Relaxed structures from a DFT study of interstitial H in amorphous In-Ga oxide (In:Ga = 2:1)

They can include metastable forms and reference structures, such as a clean host or a free molecule. Learned potentials proposed many of the starting structures, and made any amorphous part.

A periodic cell (Ga24HIn48O108, charge +1), relaxed in r2SCAN:
181
Lattice="13.1928 0 0 0 13.1928 0 0 0 13.1928" pbc="T T T"
O 9.309 3.274 0.118
In 1.238 6.933 0.096
O 12.433 8.084 0.111
O 4.553 10.504 0.086
O 3.971 2.79 0.243
In 11.318 12.206 0.247
In 8.316 9.249 0.339
In 4.695 7.175 0.409
Ga 0.307 1.716 0.491
O 6.622 2.63 0.604
In 3.209 11.976 0.672
In 8.079 12.344 0.707
O 9.617 0.542 0.806
In 0.558 9.701 0.778
Ga 10.926 7.108 0.887
O 6.628 8.056 0.885
O 1.732 0.317 1.165
Ga 10.727 4.23 1.215
Ga 5.24 3.684 1.31
O 5.504 5.433 1.291
In 7.499 6.127 1.315
O 4.609 0.301 1.424
O 12.302 0.663 1.505
O 1.415 2.947 1.494
O 7.2 10.717 1.611
O 9.643 5.816 1.667
In 8.368 2.157 1.79
O 12.157 10.947 1.818
O 3.841 8.284 1.888
In 5.351 9.703 1.876
O 1.874 10.87 1.915
O 12.235 5.106 2.147
O 1.074 7.771 2.105
In 3.054 1.654 2.233
O 9.147 8.93 2.22
O 7.389 0.296 2.447
O 10.319 2.82 2.375
Ga 0.425 4.003 2.628
O 11.335 7.686 2.642
In 0.442 12.491 2.602
O 4.319 11.36 2.835
O 4.348 3.225 2.896
In 10.889 9.791 3.002
Ga 5.639 12.764 2.96
Ga 11.42 1.56 3.164
O 7.352 3.187 3.323
O 7.441 6.432 3.337
O 1.555 5.187 3.478
In 12.968 6.735 3.584
In 2.676 7.783 3.583
O 12.8 2.752 3.695
In 9.599 6.497 3.689
In 7.978 9.847 3.749
Ga 2.758 10.931 3.827
O 9.508 11.291 3.789
O 6.018 8.987 3.878
O 4.874 0.88 4.038
O 12.359 0.172 4.132
O 2.202 1.016 4.076
O 4.231 6.453 4.05
Ga 5.951 7.088 4.147
Ga 5.815 2.512 4.236
O 6.63 11.737 4.283
O 9.821 1.378 4.392
In 3.374 4.583 4.38
O 1.094 11.529 4.362
In 8.389 12.961 4.419
O 9.557 4.577 4.484
Ga 8.624 2.979 4.731
O 3.147 9.419 4.799
O 11.9 9.655 4.799
O 9.116 8.149 4.886
O 11.457 6.444 5.138
O 1.083 7.474 5.081
Ga 3.487 0.421 5.309
O 7.17 1.62 5.29
In 0.506 1.671 5.259
O 5.162 3.896 5.257
In 5.483 10.461 5.513
In 12.451 11.524 5.461
O 3.627 11.785 5.485
O 2.172 3.363 5.785
In 10.988 4.509 5.945
O 6.406 6.914 5.951
In 10.871 8.355 6.148
O 7.485 9.742 6.114
H 1.568 4.009 6.186
Ga 7.869 7.938 6.348
O 12.141 2.707 6.357
O 9.281 3.016 6.494
In 10.384 1.152 6.554
O 8.737 12.921 6.569
O 4.367 1.235 6.711
O 1.711 0.822 6.831
O 11.966 13.043 6.796
In 5.503 5.104 6.868
Ga 0.875 7.52 6.891
In 2.533 10.499 6.897
In 6.452 0.706 7.012
O 3.622 6.044 6.981
O 10.472 10.246 7.215
O 0.5 11.006 7.248
O 4.588 9.707 7.25
O 6.308 11.828 7.315
Ga 2.941 2.201 7.518
O 9.26 7.572 7.499
In 8.492 11.045 7.509
O 12.396 8.102 7.655
O 0.761 5.883 7.761
O 7.197 4.734 7.938
O 2.079 8.605 7.894
O 4.136 3.664 8.018
O 11.079 4.787 7.984
In 4.127 7.796 7.954
In 0.397 12.957 8.155
O 1.434 3.147 8.439
In 12.241 3.09 8.466
In 8.652 3.26 8.479
In 12.067 10.1 8.526
O 3.338 11.734 8.528
O 10.295 1.866 8.611
In 2.482 5.026 8.58
Ga 5.108 11.131 8.566
O 7.099 1.763 8.66
O 5.945 7.176 8.736
In 12.283 6.13 9.072
Ga 9.316 8.186 9.234
O 8.101 9.711 9.163
O 12.774 1.319 9.367
O 3.345 1.466 9.487
Ga 7.035 5.718 9.496
O 12.077 11.964 9.581
O 3.093 6.842 9.721
O 8.936 12.279 9.837
In 4.826 3.056 9.853
O 5.535 12.561 9.878
In 10.717 0.378 9.984
O 4.98 9.95 10.016
Ga 3.448 12.862 10.02
O 10.63 7.001 10.064
In 1.377 1.941 10.202
O 8.5 4.461 10.223
O 10.444 9.587 10.226
O 0.22 9.801 10.188
O 1.483 12.768 10.173
O 12.552 4.241 10.258
O 8.047 7.167 10.258
In 1.724 8.342 10.323
In 7.364 0.506 10.358
In 6.407 8.503 10.369
O 5.659 4.911 10.485
O 3.103 4.212 10.65
O 0.109 7.081 10.673
Ga 8.953 10.663 10.787
Ga 0.228 11.571 10.854
Ga 4.146 5.938 11.023
O 8.979 1.677 11.21
O 6.089 2.134 11.173
In 11.74 8.368 11.36
In 9.379 6.044 11.546
O 5.106 7.426 11.61
In 5.526 11.236 11.649
O 7.4 9.969 11.699
O 11.433 0.48 11.926
In 7.652 3.442 11.94
O 3.82 12.836 11.903
Ga 12.422 4.378 12.048
O 1.227 2.223 12.159
O 1.824 8.737 12.432
O 6.784 12.869 12.356
Ga 10.269 1.776 12.65
O 7.712 5.435 12.606
O 13.099 11.306 12.605
In 2.402 3.913 12.697
O 9.802 7.888 12.745
O 9.546 11.102 12.74
In 5.224 1.135 12.803
O 11.084 5.493 12.762
O 3.176 5.942 12.755
O 0.675 5.022 12.941
O 11.911 2.919 13.155

A periodic cell (Ga24HIn48O108, charge +1), relaxed in HSE06:
181
Lattice="13.1928 0 0 0 13.1928 0 0 0 13.1928" pbc="T T T"
O 9.297 3.267 0.144
O 12.42 8.071 0.135
O 4.566 10.53 0.091
O 3.965 2.808 0.221
In 1.261 6.927 0.183
In 11.3 12.206 0.209
In 8.31 9.244 0.337
In 4.722 7.144 0.435
Ga 0.295 1.732 0.478
O 6.614 2.619 0.612
In 0.527 9.725 0.713
In 3.22 11.989 0.677
In 8.068 12.332 0.711
O 9.594 0.531 0.793
Ga 10.916 7.088 0.916
O 6.644 8.038 0.888
O 1.736 0.328 1.166
Ga 10.723 4.207 1.22
Ga 5.23 3.671 1.306
O 5.529 5.414 1.308
In 7.513 6.119 1.324
O 4.596 0.324 1.431
O 12.299 0.653 1.462
O 1.402 2.953 1.479
O 7.191 10.701 1.601
O 9.646 5.8 1.69
In 8.359 2.137 1.794
O 1.85 10.869 1.841
O 12.135 10.94 1.776
O 3.867 8.262 1.896
In 5.34 9.704 1.871
O 12.237 5.088 2.144
O 1.087 7.734 2.142
In 3.034 1.658 2.236
O 9.162 8.941 2.199
O 10.315 2.789 2.377
O 7.388 0.279 2.451
In 0.427 12.47 2.541
Ga 0.418 3.984 2.642
O 11.331 7.677 2.661
O 4.304 11.37 2.814
O 4.34 3.211 2.888
In 10.888 9.796 2.991
Ga 5.633 12.771 2.965
Ga 11.42 1.539 3.16
O 7.368 3.144 3.347
O 7.447 6.435 3.339
O 1.553 5.145 3.494
In 12.966 6.722 3.589
In 2.687 7.784 3.595
O 12.8 2.725 3.693
In 9.601 6.475 3.71
In 7.974 9.832 3.718
Ga 2.772 10.941 3.832
O 9.479 11.276 3.764
O 6.026 8.985 3.877
O 12.372 0.152 4.085
O 4.886 0.877 4.056
O 2.219 1.056 4.098
O 4.228 6.444 4.065
Ga 5.952 7.083 4.152
Ga 5.83 2.496 4.259
O 1.104 11.544 4.293
O 6.618 11.73 4.279
O 9.822 1.357 4.408
In 3.381 4.564 4.359
In 8.389 12.938 4.433
O 9.565 4.559 4.5
Ga 8.645 2.952 4.742
O 3.15 9.424 4.775
O 11.872 9.696 4.795
O 9.127 8.143 4.877
O 11.453 6.435 5.136
O 1.084 7.452 5.066
Ga 3.49 0.428 5.317
O 7.173 1.594 5.321
In 0.496 1.659 5.259
O 5.162 3.893 5.251
In 12.501 11.539 5.431
In 5.507 10.464 5.526
O 3.622 11.789 5.488
O 2.199 3.379 5.807
In 10.995 4.502 5.947
O 6.419 6.902 5.95
In 10.876 8.368 6.14
O 7.496 9.737 6.113
H 1.585 4.019 6.189
Ga 7.878 7.933 6.33
O 12.15 2.719 6.362
O 9.284 3.005 6.509
In 10.383 1.145 6.568
O 8.789 12.877 6.557
O 4.358 1.235 6.726
O 12.002 13.075 6.736
O 1.703 0.848 6.837
In 5.493 5.091 6.864
Ga 0.894 7.517 6.876
In 2.559 10.512 6.924
In 6.426 0.704 7.031
O 3.645 6.048 7.028
O 0.526 11.037 7.207
O 4.608 9.718 7.253
O 10.496 10.216 7.257
O 6.328 11.834 7.321
Ga 2.936 2.226 7.519
O 9.259 7.584 7.49
In 8.523 11.019 7.49
O 12.409 8.105 7.622
O 0.775 5.903 7.785
O 2.11 8.608 7.818
O 4.134 3.667 8.044
O 7.166 4.723 7.952
O 11.103 4.794 7.966
In 4.124 7.811 7.966
In 0.389 12.97 8.132
In 12.242 3.103 8.472
O 1.438 3.159 8.467
In 8.63 3.246 8.482
In 12.124 10.081 8.52
O 3.366 11.739 8.543
O 10.294 1.863 8.62
In 2.483 5.039 8.592
Ga 5.133 11.139 8.575
O 7.143 1.721 8.655
O 5.925 7.198 8.766
In 12.265 6.149 9.053
Ga 9.306 8.184 9.228
O 8.143 9.729 9.169
O 12.771 1.326 9.347
O 3.35 1.488 9.509
Ga 7.005 5.72 9.498
O 12.096 11.967 9.547
O 3.063 6.881 9.744
In 4.781 3.094 9.899
O 8.955 12.298 9.895
O 5.547 12.573 9.889
In 10.732 0.365 9.965
O 5.026 9.97 10.026
Ga 3.471 12.883 10.019
O 10.581 6.971 10.054
O 0.4 9.898 10.056
In 1.371 1.916 10.196
O 8.466 4.452 10.22
O 1.497 12.814 10.157
O 12.51 4.273 10.253
O 8.028 7.166 10.257
O 10.476 9.575 10.254
In 7.366 0.512 10.375
In 1.697 8.339 10.372
In 6.4 8.495 10.401
O 5.625 4.942 10.494
O 0.024 7.169 10.621
O 3.084 4.259 10.658
Ga 8.972 10.659 10.79
Ga 0.262 11.588 10.812
Ga 4.121 5.973 11.039
O 8.933 1.711 11.234
O 6.067 2.147 11.171
In 11.63 8.29 11.419
In 9.35 6.017 11.537
O 5.086 7.445 11.64
O 7.413 9.961 11.7
In 5.536 11.246 11.655
O 11.393 0.491 11.907
O 3.827 12.84 11.906
In 7.648 3.426 11.951
Ga 12.407 4.393 12.045
O 1.201 2.25 12.14
O 6.776 12.874 12.37
O 1.789 8.707 12.457
O 13.056 11.297 12.542
Ga 10.239 1.774 12.648
O 7.715 5.411 12.623
In 2.387 3.922 12.689
In 5.217 1.14 12.804
O 11.062 5.496 12.758
O 3.181 5.942 12.793
O 9.791 7.861 12.757
O 9.538 11.096 12.754
O 0.678 5.059 12.887
O 11.896 2.933 13.148

A periodic cell (Ga24HIn48O108, charge -1), relaxed in r2SCAN:
181
Lattice="13.1928 0 0 0 13.1928 0 0 0 13.1928" pbc="T T T"
O 9.314 3.27 0.148
In 1.26 6.924 0.14
O 12.434 8.074 0.089
O 4.533 10.459 0.083
O 3.989 2.784 0.217
In 11.335 12.207 0.276
In 4.737 7.111 0.38
In 8.316 9.229 0.35
Ga 0.333 1.715 0.494
O 6.644 2.608 0.631
In 3.203 11.955 0.67
O 9.611 0.541 0.839
In 0.531 9.694 0.797
In 8.077 12.325 0.754
Ga 10.942 7.106 0.891
O 6.649 8.005 0.881
O 1.733 0.33 1.112
Ga 10.759 4.23 1.231
Ga 5.247 3.659 1.302
O 5.55 5.4 1.289
In 7.546 6.094 1.326
O 4.603 0.267 1.414
O 12.319 0.654 1.518
O 1.459 2.963 1.463
O 7.165 10.681 1.598
O 9.677 5.816 1.708
In 8.383 2.133 1.821
O 3.838 8.197 1.843
O 12.161 10.954 1.833
In 5.318 9.652 1.866
O 1.868 10.873 1.899
O 12.278 5.136 2.116
O 1.058 7.794 2.11
In 3.074 1.625 2.248
O 9.139 8.914 2.226
O 10.34 2.832 2.403
O 7.341 0.278 2.455
Ga 0.492 4.06 2.612
O 11.366 7.734 2.609
In 0.518 12.545 2.664
O 4.297 11.317 2.826
O 4.408 3.175 2.89
In 10.869 9.817 3.002
Ga 5.598 12.731 2.981
Ga 11.444 1.536 3.166
O 1.736 5.248 3.292
O 7.44 3.159 3.396
O 7.47 6.325 3.36
O 12.88 2.704 3.569
In 12.937 6.746 3.635
In 2.696 7.654 3.553
In 9.601 6.531 3.747
In 7.944 9.854 3.735
O 9.435 11.331 3.698
O 6.033 8.904 3.821
Ga 2.732 10.838 3.813
O 2.108 0.771 3.948
O 4.77 0.857 4.01
O 4.267 6.36 4.044
Ga 5.969 7.015 4.126
O 12.387 0.173 4.173
Ga 5.845 2.453 4.25
O 1.045 11.347 4.339
O 6.565 11.67 4.289
O 9.833 1.349 4.359
In 3.377 4.495 4.423
In 8.325 12.962 4.449
O 9.778 4.598 4.564
Ga 8.799 3.049 4.691
O 3.3 9.329 4.694
O 11.768 9.762 4.849
H 13.068 4.893 4.935
O 8.988 8.21 4.885
O 11.335 6.73 5.115
O 1.09 7.53 5.073
O 7.078 1.421 5.239
In 0.607 1.829 5.222
Ga 3.403 0.367 5.299
O 5.241 3.863 5.256
In 5.367 10.332 5.432
In 12.462 11.585 5.461
O 3.552 11.723 5.487
O 2.323 3.13 5.616
In 11.491 4.622 5.74
O 6.365 6.902 5.944
In 10.762 8.449 6.183
O 7.359 9.74 6.165
O 12.106 2.539 6.341
Ga 7.792 7.954 6.371
In 10.359 1.132 6.545
O 9.104 2.855 6.481
O 8.725 12.886 6.575
O 4.312 1.16 6.714
O 1.682 0.766 6.771
In 5.498 5.099 6.851
Ga 0.834 7.584 6.881
O 11.808 12.902 6.921
In 6.394 0.704 7.028
O 3.622 6.053 6.961
In 2.513 10.563 6.999
Ga 2.905 2.327 7.254
O 4.553 9.721 7.271
O 10.344 10.202 7.349
O 0.483 11.038 7.279
O 6.307 11.846 7.386
O 9.177 7.577 7.517
In 8.395 11.052 7.534
O 12.364 8.168 7.646
O 11.166 4.801 7.802
O 0.755 5.978 7.792
O 7.189 4.764 7.932
O 2.062 8.641 7.896
O 4.134 3.66 7.975
In 4.103 7.799 7.952
In 0.344 13.009 8.141
O 1.435 3.135 8.356
In 12.191 3.083 8.419
In 8.61 3.267 8.43
In 2.452 5.019 8.495
In 12.033 10.148 8.533
O 10.269 1.894 8.63
Ga 5.114 11.131 8.597
O 3.352 11.748 8.579
O 7.017 1.789 8.683
O 5.938 7.196 8.723
In 12.238 6.135 9.03
Ga 9.281 8.216 9.237
O 8.047 9.722 9.211
O 12.772 1.353 9.379
Ga 7.018 5.726 9.495
O 3.384 1.466 9.624
O 12.053 11.982 9.626
O 3.07 6.841 9.696
In 4.831 3.022 9.807
O 8.92 12.293 9.878
O 5.545 12.55 9.931
In 10.702 0.4 9.995
O 10.597 7.008 10.035
O 4.961 9.948 10.04
In 1.416 1.988 10.15
Ga 3.433 12.869 10.068
O 12.454 4.248 10.226
O 8.492 4.453 10.208
O 0.2 9.809 10.188
O 1.468 12.772 10.168
O 8.027 7.165 10.273
In 1.686 8.322 10.318
O 10.407 9.591 10.262
In 7.347 0.514 10.373
O 5.63 4.896 10.444
In 6.394 8.506 10.37
O 3.069 4.207 10.606
O 0.064 7.077 10.637
Ga 8.936 10.676 10.822
Ga 0.225 11.579 10.861
Ga 4.109 5.912 10.984
O 8.973 1.674 11.239
O 6.092 2.146 11.196
In 11.728 8.363 11.349
In 9.38 6.035 11.531
O 5.1 7.388 11.58
O 7.389 9.962 11.732
In 5.531 11.227 11.679
O 11.415 0.476 11.945
In 7.671 3.423 11.946
O 3.821 12.798 11.937
Ga 12.415 4.37 12.026
O 1.172 2.252 12.115
O 1.804 8.717 12.424
O 6.794 12.861 12.387
O 7.723 5.416 12.604
O 13.098 11.3 12.61
Ga 10.27 1.773 12.678
In 2.399 3.893 12.679
O 3.186 5.911 12.743
O 9.797 7.869 12.749
In 5.23 1.121 12.807
O 11.076 5.484 12.755
O 9.543 11.103 12.775
O 0.68 5.037 12.878
O 11.913 2.925 13.169

A periodic cell (Ga24HIn48O108, charge -1), relaxed in HSE06:
181
Lattice="13.1928 0 0 0 13.1928 0 0 0 13.1928" pbc="T T T"
O 12.418 8.059 0.118
O 4.542 10.47 0.091
O 3.987 2.806 0.183
O 9.303 3.258 0.172
In 1.28 6.912 0.222
In 11.323 12.201 0.238
In 4.771 7.072 0.4
In 8.308 9.221 0.351
Ga 0.324 1.73 0.482
O 6.638 2.592 0.643
In 0.504 9.71 0.75
In 3.217 11.961 0.684
O 9.585 0.532 0.834
In 8.067 12.309 0.77
Ga 10.934 7.083 0.919
O 6.671 7.977 0.885
O 1.729 0.337 1.113
Ga 10.756 4.209 1.231
Ga 5.239 3.641 1.297
O 5.577 5.375 1.309
In 7.566 6.079 1.329
O 4.589 0.29 1.422
O 1.447 2.968 1.446
O 12.312 0.651 1.479
O 7.147 10.66 1.587
O 9.684 5.802 1.725
In 8.373 2.109 1.829
O 3.861 8.163 1.842
O 1.846 10.873 1.841
O 12.14 10.948 1.793
In 5.301 9.643 1.866
O 12.284 5.132 2.096
O 1.065 7.771 2.143
In 3.052 1.622 2.247
O 9.15 8.928 2.208
O 10.332 2.814 2.409
O 7.333 0.254 2.47
Ga 0.489 4.057 2.614
O 11.352 7.733 2.628
In 0.499 12.531 2.613
O 4.274 11.325 2.803
O 4.401 3.146 2.877
In 10.861 9.832 2.992
Ga 5.587 12.726 2.993
Ga 11.447 1.524 3.16
O 1.765 5.213 3.269
O 7.46 3.099 3.437
O 7.488 6.308 3.359
O 12.88 2.697 3.563
In 12.931 6.757 3.636
In 2.715 7.631 3.554
In 7.936 9.844 3.708
O 9.397 11.328 3.662
In 9.608 6.528 3.764
O 6.049 8.876 3.805
Ga 2.726 10.836 3.811
O 2.112 0.796 3.96
O 4.77 0.845 4.028
O 12.395 0.159 4.125
O 4.276 6.338 4.064
Ga 5.983 6.989 4.124
Ga 5.865 2.413 4.287
O 1.033 11.341 4.271
O 6.536 11.636 4.289
O 9.837 1.337 4.368
In 3.392 4.458 4.38
In 8.313 12.94 4.472
O 9.815 4.6 4.571
O 3.349 9.322 4.625
Ga 8.857 3.047 4.682
O 11.727 9.809 4.845
H 13.074 4.915 4.876
O 8.991 8.218 4.875
O 11.337 6.746 5.122
O 1.104 7.507 5.052
In 0.607 1.848 5.22
Ga 3.389 0.36 5.302
O 7.051 1.346 5.285
O 5.234 3.837 5.254
In 5.346 10.28 5.405
In 12.491 11.602 5.436
O 3.518 11.711 5.493
O 2.314 3.156 5.615
In 11.526 4.639 5.734
O 6.386 6.876 5.938
In 10.769 8.466 6.181
O 7.344 9.731 6.171
O 12.112 2.562 6.343
Ga 7.796 7.953 6.354
In 10.351 1.135 6.548
O 9.085 2.842 6.482
O 8.804 12.824 6.546
O 4.278 1.152 6.728
O 1.663 0.791 6.768
In 5.483 5.084 6.839
Ga 0.864 7.585 6.862
O 11.829 12.933 6.867
O 3.649 6.061 7.026
In 6.335 0.697 7.066
In 2.53 10.604 7.066
Ga 2.89 2.356 7.243
O 0.499 11.079 7.242
O 4.572 9.746 7.276
O 10.373 10.17 7.403
O 9.175 7.589 7.504
In 8.42 11.026 7.516
O 6.368 11.865 7.456
O 12.39 8.176 7.615
O 11.213 4.827 7.776
O 0.779 6.003 7.817
O 2.1 8.655 7.796
O 7.15 4.749 7.942
O 4.132 3.651 7.992
In 4.101 7.825 7.973
In 0.318 13.034 8.113
O 1.451 3.138 8.382
In 12.171 3.099 8.426
In 8.569 3.243 8.426
In 2.456 5.028 8.514
In 12.1 10.129 8.533
O 10.259 1.897 8.634
Ga 5.148 11.137 8.617
O 3.392 11.768 8.611
O 7.048 1.745 8.687
O 5.925 7.226 8.746
In 12.236 6.165 9.012
Ga 9.278 8.213 9.226
O 8.089 9.732 9.225
O 12.757 1.367 9.36
Ga 6.991 5.731 9.49
O 12.072 11.987 9.596
O 3.4 1.495 9.707
O 3.043 6.911 9.726
In 4.788 3.071 9.857
O 8.938 12.309 9.936
In 10.708 0.391 9.979
O 10.555 6.977 10.021
O 0.418 9.927 10.043
O 5.548 12.564 9.969
In 1.404 1.951 10.145
O 5.008 9.964 10.057
Ga 3.464 12.894 10.092
O 12.424 4.285 10.217
O 8.458 4.437 10.201
O 1.484 12.835 10.156
O 8.014 7.158 10.268
O 10.444 9.58 10.295
In 7.347 0.514 10.395
O 5.598 4.935 10.448
In 1.665 8.335 10.391
In 6.399 8.502 10.396
O 3.053 4.276 10.603
O 13.176 7.182 10.594
Ga 8.958 10.67 10.828
Ga 0.264 11.607 10.821
Ga 4.088 5.961 10.995
O 6.078 2.162 11.198
O 8.94 1.695 11.257
In 11.604 8.278 11.42
In 9.351 5.999 11.512
O 5.093 7.41 11.61
O 7.405 9.955 11.736
In 5.546 11.23 11.698
O 11.379 0.483 11.93
In 7.669 3.404 11.956
Ga 12.402 4.382 12.019
O 3.825 12.794 11.96
O 1.146 2.284 12.097
O 6.787 12.864 12.412
O 1.77 8.692 12.471
O 13.058 11.282 12.547
O 7.728 5.388 12.616
Ga 10.243 1.766 12.681
In 2.386 3.906 12.663
O 11.053 5.484 12.74
In 5.222 1.124 12.808
O 0.684 5.074 12.819
O 3.19 5.915 12.775
O 9.783 7.838 12.76
O 9.537 11.097 12.794
O 11.898 2.939 13.161

A periodic cell (Ga24HIn48O108, charge +1), relaxed in r2SCAN:
181
Lattice="13.1928 0 0 0 13.1928 0 0 0 13.1928" pbc="T T T"
O 9.329 3.269 0.113
In 1.232 6.952 0.074
O 12.434 8.105 0.111
O 4.528 10.502 0.059
O 3.985 2.803 0.255
In 4.724 7.163 0.335
In 8.332 9.258 0.311
In 11.335 12.215 0.277
Ga 0.345 1.734 0.528
O 6.649 2.623 0.59
In 3.206 12.007 0.647
In 8.081 12.35 0.693
O 9.63 0.536 0.816
O 6.643 8.056 0.829
In 0.557 9.726 0.79
Ga 10.948 7.099 0.884
O 1.756 0.367 1.161
Ga 10.75 4.223 1.212
O 5.534 5.438 1.224
Ga 5.272 3.69 1.314
In 7.522 6.135 1.275
O 4.617 0.295 1.418
O 12.329 0.683 1.545
O 1.446 2.989 1.526
O 7.195 10.718 1.586
O 9.654 5.814 1.655
In 8.393 2.158 1.79
In 5.35 9.693 1.829
O 12.173 10.968 1.841
O 3.885 8.229 1.853
O 1.89 10.905 1.902
O 12.238 5.131 2.119
O 1.086 7.794 2.096
O 9.157 8.938 2.192
In 3.101 1.701 2.265
O 7.383 0.302 2.443
O 10.337 2.821 2.384
Ga 0.432 4.048 2.635
O 11.341 7.689 2.646
In 0.506 12.564 2.661
O 4.337 11.333 2.824
O 4.488 3.197 2.914
Ga 5.635 12.74 2.949
In 10.894 9.797 2.998
Ga 11.446 1.569 3.197
O 7.382 3.219 3.315
O 7.439 6.399 3.302
In 2.706 7.777 3.533
O 1.468 5.247 3.583
In 12.977 6.767 3.608
O 12.795 2.807 3.706
In 9.606 6.478 3.676
In 7.968 9.847 3.711
O 6.022 8.944 3.818
Ga 2.765 10.92 3.802
O 9.501 11.289 3.772
O 4.862 0.841 4.042
O 2.167 0.911 4.013
O 4.213 6.369 4.049
Ga 5.824 2.484 4.117
Ga 5.932 7.052 4.075
O 12.401 0.21 4.192
O 6.624 11.707 4.269
O 9.822 1.366 4.384
O 1.085 11.438 4.356
In 8.381 12.953 4.397
O 9.568 4.574 4.499
Ga 8.633 2.971 4.731
O 3.242 9.405 4.737
O 9.112 8.143 4.848
O 11.869 9.67 4.819
In 3.086 4.837 4.915
O 11.467 6.444 5.147
O 1.122 7.513 5.099
O 7.152 1.621 5.241
Ga 3.462 0.43 5.308
In 0.623 1.861 5.269
In 5.427 10.402 5.443
In 12.456 11.551 5.439
O 5.153 3.734 5.475
O 3.605 11.788 5.481
O 2.266 3.204 5.835
In 11.015 4.49 5.942
O 6.419 6.89 5.878
H 4.821 3.048 6.105
In 10.847 8.347 6.14
O 7.441 9.719 6.076
Ga 7.87 7.932 6.294
O 12.124 2.658 6.373
In 10.386 1.131 6.544
O 9.28 2.989 6.488
O 8.684 12.924 6.554
O 4.38 1.32 6.675
O 1.693 0.771 6.826
O 3.549 6.023 6.843
Ga 0.826 7.56 6.896
In 2.51 10.548 6.902
O 11.826 12.907 6.883
In 6.483 0.676 6.975
In 5.551 5.28 6.989
O 4.559 9.69 7.222
O 0.477 11.007 7.249
O 10.379 10.173 7.258
O 6.287 11.808 7.292
Ga 2.854 2.246 7.449
O 9.228 7.524 7.466
In 8.438 11.031 7.48
O 12.362 8.124 7.656
O 0.74 5.936 7.79
O 7.237 4.708 7.947
In 4.03 7.804 7.933
O 2.044 8.64 7.895
O 4.123 3.723 8.014
O 11.082 4.77 7.978
In 0.34 12.963 8.139
O 1.39 3.114 8.489
In 12.24 3.075 8.48
In 8.665 3.22 8.476
In 12.02 10.124 8.514
Ga 5.1 11.112 8.54
O 3.34 11.735 8.516
O 7.088 1.741 8.64
O 10.291 1.844 8.613
In 2.408 4.983 8.561
O 5.837 7.025 8.64
In 12.259 6.121 9.085
O 8.044 9.669 9.126
Ga 9.3 8.183 9.187
O 12.752 1.299 9.388
O 3.342 1.46 9.476
Ga 7.066 5.64 9.538
O 12.055 11.953 9.607
O 3.055 6.816 9.665
In 4.807 3.03 9.83
O 8.909 12.26 9.817
O 5.53 12.527 9.87
In 10.694 0.362 9.997
O 10.606 7.012 10.042
O 4.965 9.915 9.975
Ga 3.455 12.86 10.007
In 1.373 1.874 10.227
O 8.525 4.426 10.227
O 8.016 7.14 10.202
O 10.4 9.58 10.213
O 0.176 9.786 10.185
O 1.48 12.747 10.167
In 7.348 0.493 10.349
O 12.515 4.247 10.264
In 1.691 8.332 10.317
In 6.399 8.478 10.278
O 5.665 4.869 10.493
O 3.1 4.212 10.633
O 0.083 7.073 10.694
Ga 8.931 10.656 10.777
Ga 0.219 11.557 10.854
Ga 4.133 5.916 10.968
O 8.98 1.647 11.217
O 6.085 2.121 11.158
In 11.718 8.384 11.359
In 9.398 6.041 11.53
O 5.105 7.409 11.525
In 5.524 11.209 11.629
O 7.386 9.947 11.667
O 11.436 0.47 11.936
In 7.661 3.418 11.942
O 3.82 12.848 11.89
Ga 12.44 4.374 12.057
O 1.223 2.252 12.169
O 6.776 12.853 12.345
O 1.822 8.753 12.414
O 7.73 5.43 12.57
O 13.104 11.311 12.609
Ga 10.286 1.77 12.655
In 2.423 3.927 12.693
O 3.175 5.963 12.707
O 9.815 7.881 12.73
O 9.542 11.104 12.731
In 5.23 1.138 12.802
O 11.098 5.498 12.75
O 0.691 5.03 12.944
O 11.928 2.921 13.171
